Relaxed structures: P63mc AlN(10-10) on Pnma YAlO3(110)

3 cells of AlN(10-10) on 1 of YAlO3(110), with [0001] along [001]; the film is strained by +4.0% and −2.5% in the plane and −0.1% along its normal. The learned potential PET-MAD placed the film on the substrate, for up to three pairs of terminations. DFT then relaxed up to 6 Å on each side of the interface, with the rest of the substrate held and the rest of the film rigid, and the same atoms of each slab alone.

The interface (60 Al, 42 N, 54 O and 18 Y atoms), relaxed in r2SCAN+rVV10:
174
Lattice="5.168 0 0 0 9.0734 0 0 0 51.2" pbc="T T F"
O 2.146 6.541 6.737
Y 0.045 6.351 6.947
O 4.183 4.306 6.974
O 4.309 8.33 6.953
Al 2.788 7.779 7.83
Al 0.048 3.441 8.052
O 1.379 2.341 8.294
Y 0.005 0.426 8.619
O 0.608 4.949 8.823
O 2.961 0.229 8.939
Y 2.775 4.698 8.857
O 3.736 6.667 8.932
O 1.109 7.567 8.897
O 4.057 2.684 9.181
Al 2.515 1.803 9.859
Al 0.07 6.343 9.984
O 1.034 0.924 10.633
O 2.125 3.394 10.802
Y 2.522 8.016 10.809
O 4.142 5.136 10.999
O 1.532 6.013 11.078
O 4.735 7.771 11.118
Y 5.091 3.11 11.267
O 3.626 1.167 11.373
Al 2.582 4.793 12.032
Al 5.161 0.245 12.083
O 1.518 8.413 12.788
Y 0.061 6.433 12.938
O 0.429 1.8 13.072
O 3.65 3.608 13.16
O 1.066 4.398 13.165
O 3.013 6.207 13.252
Y 2.645 1.573 13.386
O 4.102 8.667 13.537
Al 0 3.227 14.239
Al 2.584 7.763 14.239
O 1.066 6.86 14.941
Y 2.523 4.88 15.091
O 2.155 0.247 15.225
O 4.102 2.055 15.312
O 1.518 2.846 15.317
O 4.739 4.654 15.405
Y 5.107 0.02 15.539
O 3.65 7.114 15.689
Al 2.584 1.674 16.391
Al 0 6.211 16.391
O 1.518 5.307 17.093
Y 0.061 3.328 17.243
O 0.429 7.768 17.377
O 3.65 0.502 17.465
O 1.066 1.293 17.47
O 3.013 3.101 17.558
Y 2.645 7.541 17.691
O 4.102 5.562 17.841
Al 0 0.121 18.544
Al 2.584 4.658 18.544
O 1.066 3.755 19.245
Y 2.523 1.775 19.396
O 2.155 6.215 19.53
O 4.102 8.023 19.617
O 1.518 8.814 19.622
O 4.739 1.548 19.71
Y 5.107 5.989 19.844
O 3.65 4.009 19.994
Al 0.002 3.092 20.685
Al 2.593 7.651 20.783
O 1.581 2.227 21.332
Y 0.085 0.258 21.545
O 0.37 4.653 21.645
O 3.633 6.434 21.832
O 0.99 7.3 21.839
Y 2.576 4.422 21.89
O 3.077 9.014 21.983
O 4.186 2.41 22.171
Al 2.653 1.559 22.846
Al 5.116 6.036 22.812
O 1.133 0.739 23.448
O 2.19 3.152 23.672
O 1.438 5.695 23.74
O 4.095 4.801 24.104
Y 2.245 7.92 24.058
Y 0.06 2.618 24.2
O 3.768 0.97 24.503
O 4.586 7.484 24.61
Al 2.402 4.617 24.789
Al 4.731 9.008 25.616
O 1.323 3.723 25.915
Y 5.105 5.687 25.891
O 2.237 6.167 25.941
O 1.324 9.037 25.906
N 4.064 0.251 27.385
Al 2.137 0.281 27.468
Al 2.131 3.396 27.522
N 4.012 3.449 27.469
Al 2.369 6.37 27.717
N 4.204 6.365 27.784
N 1.47 1.828 28.332
Al 4.682 1.869 28.254
N 1.496 4.875 28.497
N 1.559 7.886 28.478
Al 4.803 7.92 28.495
Al 4.731 4.795 28.59
N 4.082 1.836 30.124
Al 2.136 1.837 30.156
N 4.066 4.847 30.317
Al 2.147 4.854 30.27
Al 2.178 7.905 30.256
N 4.103 7.915 30.253
N 1.502 0.349 31.129
Al 4.736 0.357 31.122
N 1.49 3.325 31.131
Al 4.725 3.313 31.136
N 1.505 6.385 31.151
Al 4.742 6.389 31.151
Al 2.151 0.329 32.917
N 4.082 0.329 32.911
Al 2.151 3.353 32.917
N 4.082 3.354 32.911
Al 2.151 6.378 32.917
N 4.082 6.378 32.911
N 1.498 1.841 33.826
Al 4.735 1.841 33.82
N 1.498 4.866 33.826
Al 4.735 4.866 33.82
N 1.498 7.89 33.826
Al 4.735 7.89 33.82
Al 2.151 1.841 35.601
N 4.082 1.841 35.595
Al 2.151 4.865 35.601
N 4.082 4.866 35.595
Al 2.151 7.89 35.601
N 4.082 7.891 35.595
N 1.498 0.329 36.511
Al 4.735 0.329 36.505
N 1.498 3.353 36.511
Al 4.735 3.354 36.505
N 1.498 6.378 36.511
Al 4.735 6.378 36.505
Al 2.151 0.329 38.285
N 4.082 0.329 38.279
Al 2.151 3.353 38.285
N 4.082 3.354 38.279
Al 2.151 6.378 38.285
N 4.082 6.378 38.279
N 1.498 1.841 39.195
Al 4.735 1.841 39.189
N 1.498 4.866 39.195
Al 4.735 4.866 39.189
N 1.498 7.89 39.195
Al 4.735 7.89 39.189
Al 2.137 1.84 40.976
N 4.074 1.841 40.97
Al 2.137 4.864 40.976
N 4.074 4.865 40.97
Al 2.137 7.889 40.976
N 4.074 7.89 40.97
Al 4.752 0.328 41.83
Al 4.752 3.353 41.83
Al 4.752 6.377 41.83
N 1.495 0.328 41.867
N 1.495 3.353 41.867
N 1.495 6.377 41.867
Al 2.112 0.328 43.731
N 4.048 0.328 43.675
Al 2.112 3.353 43.731
N 4.048 3.353 43.675
Al 2.112 6.377 43.731
N 4.048 6.377 43.675
Al 4.87 1.841 44.302
Al 4.87 4.866 44.302
Al 4.87 7.89 44.302
N 1.452 1.84 44.49
N 1.452 4.864 44.49
N 1.452 7.889 44.49

The strained slab of P63mc AlN(10-10) alone (42 Al and 42 N atoms), relaxed in r2SCAN+rVV10:
84
Lattice="5.168 0 0 0 9.0734 0 0 0 30.24" pbc="T T F"
N 4.031 0.33 6.667
N 4.03 3.354 6.667
N 4.03 6.379 6.667
Al 2.282 0.33 6.864
Al 2.282 3.354 6.864
Al 2.282 6.379 6.864
Al 4.688 1.842 7.429
Al 4.688 4.867 7.429
Al 4.688 7.891 7.429
N 1.457 1.842 7.496
N 1.457 4.867 7.496
N 1.457 7.891 7.496
Al 2.158 1.842 9.33
N 4.073 1.843 9.296
Al 2.157 4.867 9.331
N 4.072 4.867 9.296
Al 2.157 7.892 9.331
N 4.072 7.891 9.296
N 1.486 0.33 10.203
Al 4.713 0.33 10.188
N 1.486 3.354 10.203
Al 4.713 3.355 10.188
N 1.486 6.379 10.202
Al 4.714 6.379 10.188
Al 2.144 0.33 11.983
N 4.075 0.331 11.977
Al 2.144 3.355 11.983
N 4.075 3.355 11.977
Al 2.144 6.379 11.983
N 4.075 6.38 11.977
N 1.491 1.843 12.893
Al 4.728 1.843 12.887
N 1.491 4.867 12.893
Al 4.728 4.867 12.887
N 1.491 7.892 12.893
Al 4.728 7.892 12.887
Al 2.144 1.842 14.668
N 4.075 1.843 14.662
Al 2.144 4.867 14.668
N 4.075 4.868 14.662
Al 2.144 7.891 14.668
N 4.075 7.892 14.662
N 1.491 0.331 15.577
Al 4.728 0.331 15.571
N 1.491 3.355 15.577
Al 4.728 3.355 15.571
N 1.491 6.38 15.577
Al 4.728 6.38 15.571
N 4.075 0.331 17.346
N 4.075 3.355 17.346
N 4.075 6.38 17.346
Al 2.144 0.33 17.352
Al 2.144 3.355 17.352
Al 2.144 6.379 17.352
N 1.491 1.843 18.261
Al 4.728 1.843 18.255
N 1.491 4.867 18.261
Al 4.728 4.867 18.255
N 1.491 7.892 18.261
Al 4.728 7.892 18.255
Al 2.13 1.842 20.043
N 4.067 1.842 20.036
Al 2.13 4.866 20.043
N 4.067 4.867 20.036
Al 2.13 7.891 20.043
N 4.067 7.891 20.036
N 1.488 0.33 20.933
Al 4.745 0.33 20.897
N 1.488 3.354 20.933
Al 4.745 3.354 20.897
N 1.488 6.379 20.933
Al 4.745 6.379 20.897
N 4.041 0.33 22.742
N 4.041 3.354 22.742
N 4.041 6.379 22.742
Al 2.105 0.33 22.797
Al 2.105 3.354 22.797
Al 2.105 6.379 22.797
Al 4.863 1.843 23.368
Al 4.863 4.867 23.368
Al 4.863 7.892 23.368
N 1.445 1.841 23.557
N 1.445 4.866 23.557
N 1.445 7.891 23.557

The interface (60 Al, 42 N, 54 O and 18 Y atoms), relaxed in r2SCAN+rVV10:
174
Lattice="5.168 0 0 0 9.0734 0 0 0 51.84" pbc="T T F"
O 2.383 8.734 6.689
Y 2.731 1.771 6.903
O 4.943 1.735 7.078
O 3.487 3.882 7.311
Al 5.025 3.294 8.094
Al 2.568 7.864 8.138
O 1.556 2.393 8.703
Y 0.11 0.488 8.909
O 0.455 4.808 8.902
O 3.579 6.697 8.985
O 1.068 7.543 9.04
O 3.066 0.243 9.159
Y 2.64 4.615 9.192
O 4.135 2.613 9.541
Al 5.162 6.291 9.964
Al 2.603 1.785 10.21
O 1.098 0.877 10.86
Y 2.532 7.928 11.033
O 2.157 3.34 11.131
O 4.089 5.165 11.152
O 1.492 5.938 11.185
O 4.741 7.755 11.257
Y 5.124 3.164 11.461
O 3.651 1.126 11.618
Al 2.584 4.784 12.242
Al 5.166 0.235 12.277
O 1.518 8.413 12.977
Y 0.061 6.433 13.127
O 0.429 1.8 13.261
O 3.65 3.608 13.349
O 1.066 4.398 13.354
O 3.013 6.207 13.441
Y 2.645 1.573 13.575
O 4.102 8.667 13.726
Al 0 3.227 14.428
Al 2.584 7.763 14.428
O 1.066 6.86 15.13
Y 2.523 4.88 15.28
O 2.155 0.247 15.414
O 4.102 2.055 15.501
O 1.518 2.846 15.506
O 4.739 4.654 15.594
Y 5.107 0.02 15.728
O 3.65 7.114 15.878
Al 2.584 1.674 16.58
Al 0 6.211 16.58
O 1.518 5.307 17.282
Y 0.061 3.328 17.432
O 0.429 7.768 17.566
O 3.65 0.502 17.654
O 1.066 1.293 17.659
O 3.013 3.101 17.747
Y 2.645 7.541 17.881
O 4.102 5.562 18.031
Al 0 0.121 18.733
Al 2.584 4.658 18.733
O 1.066 3.755 19.435
Y 2.523 1.775 19.585
O 2.155 6.215 19.719
O 4.102 8.023 19.806
O 1.518 8.814 19.811
O 4.739 1.548 19.899
Y 5.107 5.989 20.033
O 3.65 4.009 20.183
Al 5.166 3.103 20.922
Al 2.586 7.654 20.891
O 1.498 2.152 21.549
Y 0.051 0.23 21.736
O 0.435 4.705 21.843
O 3.647 6.524 21.948
O 1.087 7.272 22.018
O 3.01 0.018 22.098
Y 2.634 4.479 22.084
O 4.101 2.43 22.378
Al 2.542 1.61 23.026
Al 5.163 6.085 23.129
O 1.117 0.62 23.817
O 1.984 3.176 23.856
O 4.033 4.918 23.925
Y 2.526 7.729 23.867
O 4.678 7.534 24.177
O 1.535 5.752 24.251
Y 4.991 2.945 24.562
O 3.682 0.893 24.688
Al 2.617 4.519 24.927
Al 5.139 8.984 25.02
O 3.421 3.478 25.971
O 0.894 8.782 26.449
O 0.69 2.549 26.522
Y 2.608 1.526 26.653
N 3.538 5.691 28.215
Al 0.252 8.726 28.172
N 3.549 8.812 28.183
Al 0.184 2.669 28.254
N 3.527 2.572 28.45
Al 0.135 5.695 28.476
Al 2.895 7.237 28.976
N 0.994 1.144 29.094
N 0.938 4.176 29.099
Al 2.878 4.178 29.063
N 0.952 7.224 29.067
Al 2.933 1.093 29.329
Al 0.327 1.15 30.908
Al 0.293 4.171 30.921
N 3.537 4.188 30.903
Al 0.299 7.224 30.898
N 3.535 7.218 30.854
N 3.582 1.131 31.034
N 0.973 2.666 31.814
Al 2.906 2.687 31.829
N 0.955 5.702 31.802
Al 2.9 5.704 31.788
N 0.976 8.711 31.816
Al 2.902 8.681 31.842
Al 0.316 2.665 33.599
N 3.553 2.666 33.593
Al 0.316 5.689 33.599
N 3.553 5.69 33.593
Al 0.316 8.714 33.599
N 3.553 8.714 33.593
N 0.969 1.153 34.508
Al 2.9 1.153 34.503
N 0.969 4.177 34.508
Al 2.9 4.178 34.503
N 0.969 7.202 34.508
Al 2.9 7.202 34.503
Al 0.316 1.153 36.283
N 3.553 1.153 36.277
Al 0.316 4.177 36.283
N 3.553 4.178 36.277
Al 0.316 7.202 36.283
N 3.553 7.202 36.277
N 0.969 2.665 37.193
Al 2.9 2.665 37.187
N 0.969 5.69 37.193
Al 2.9 5.69 37.187
N 0.969 8.714 37.193
Al 2.9 8.714 37.187
Al 0.316 2.665 38.968
N 3.553 2.666 38.962
Al 0.316 5.689 38.968
N 3.553 5.69 38.962
Al 0.316 8.714 38.968
N 3.553 8.714 38.962
N 0.969 1.153 39.877
Al 2.9 1.153 39.871
N 0.969 4.177 39.877
Al 2.9 4.178 39.871
N 0.969 7.202 39.877
Al 2.9 7.202 39.871
Al 0.329 1.152 41.658
N 3.56 1.152 41.652
Al 0.329 4.176 41.658
N 3.56 4.177 41.652
Al 0.329 7.201 41.658
N 3.56 7.201 41.652
N 0.972 2.664 42.549
Al 2.883 2.665 42.512
N 0.972 5.689 42.549
Al 2.883 5.689 42.512
N 0.972 8.713 42.549
Al 2.883 8.714 42.512
Al 0.355 2.665 44.413
N 3.587 2.664 44.358
Al 0.355 5.689 44.413
N 3.587 5.689 44.358
Al 0.355 8.714 44.413
N 3.587 8.713 44.358
Al 2.765 1.153 44.984
Al 2.765 4.177 44.984
Al 2.765 7.202 44.984
N 1.014 1.152 45.172
N 1.014 4.176 45.172
N 1.014 7.201 45.172
